Relaxed crystal structures

TaAs (I41md), relaxed in r2SCAN+rVV10:
{"group": "I4_1md", "cell": {"a": 3.435, "c": 11.667}, "sites": [["Ta", "4a", 0, 0, 0], ["As", "4a", 0, 0, 0.4176]]}

La2IrAs (R-3m), relaxed in r2SCAN+rVV10:
{"group": "R-3m", "cell": {"a": 4.274, "c": 20.764}, "sites": [["Ir", "3a", 0, 0, 0], ["As", "3b", 0, 0, 0.5], ["La", "6c", 0, 0, 0.2545]]}

La2IrAs (Fm-3m), relaxed in r2SCAN+rVV10:
{"group": "Fm-3m", "cell": {"a": 7.298}, "sites": [["Ir", "4a", 0, 0, 0], ["As", "4b", 0.5, 0.5, 0.5], ["La", "8c", 0.25, 0.25, 0.25]]}

LaAs (Pm-3m), relaxed in r2SCAN+rVV10:
{"group": "Pm-3m", "cell": {"a": 3.726}, "sites": [["La", "1a", 0, 0, 0], ["As", "1b", 0.5, 0.5, 0.5]]}

La2IrAs (I41/amd), relaxed in r2SCAN+rVV10:
{"group": "I4_1/amd", "origin": 1, "cell": {"a": 6.041, "c": 11.991}, "sites": [["Ir", "4a", 0, 0, 0], ["As", "4b", 0, 0, 0.5], ["La", "8e", 0, 0, 0.243]]}

La2RhAs (R-3m), relaxed in r2SCAN+rVV10:
{"group": "R-3m", "cell": {"a": 4.255, "c": 20.967}, "sites": [["Rh", "3a", 0, 0, 0], ["As", "3b", 0, 0, 0.5], ["La", "6c", 0, 0, 0.254]]}

La2IrAs (Fm-3m), relaxed in optB86b-vdW:
{"group": "Fm-3m", "cell": {"a": 7.286}, "sites": [["Ir", "4a", 0, 0, 0], ["As", "4b", 0.5, 0.5, 0.5], ["La", "8c", 0.25, 0.25, 0.25]]}

WGeAs (C2/m), relaxed in r2SCAN+rVV10:
{"group": "C2/m", "cell": {"a": 9.206, "b": 3.29, "c": 7.662, "beta": 120.15}, "sites": [["W", "4i", 0.3458, 0.5, 0.2993], ["Ge", "4i", 0.1055, 0.5, 0.3993], ["As", "4i", 0.1435, 0, 0.0345]]}

MoGeAs (C2/m), relaxed in r2SCAN+rVV10:
{"group": "C2/m", "cell": {"a": 9.193, "b": 3.271, "c": 7.675, "beta": 119.68}, "sites": [["Mo", "4i", 0.3459, 0.5, 0.2979], ["Ge", "4i", 0.1061, 0.5, 0.4007], ["As", "4i", 0.1447, 0, 0.0364]]}

SrLaPtAs (R3m), relaxed in r2SCAN+rVV10:
{"group": "R3m", "cell": {"a": 4.353, "c": 21.155}, "sites": [["Pt", "3a", 0, 0, 0], ["La", "3a", 0, 0, 0.2553], ["As", "3a", 0, 0, 0.5104], ["Sr", "3a", 0, 0, 0.757]]}

VAs (Pnma), no spin, relaxed in r2SCAN+rVV10:
{"group": "Pnma", "cell": {"a": 5.817, "b": 3.339, "c": 6.182}, "sites": [["V", "4c", 0.0052, 0.25, 0.1812], ["As", "4c", 0.1933, 0.25, 0.5761]]}
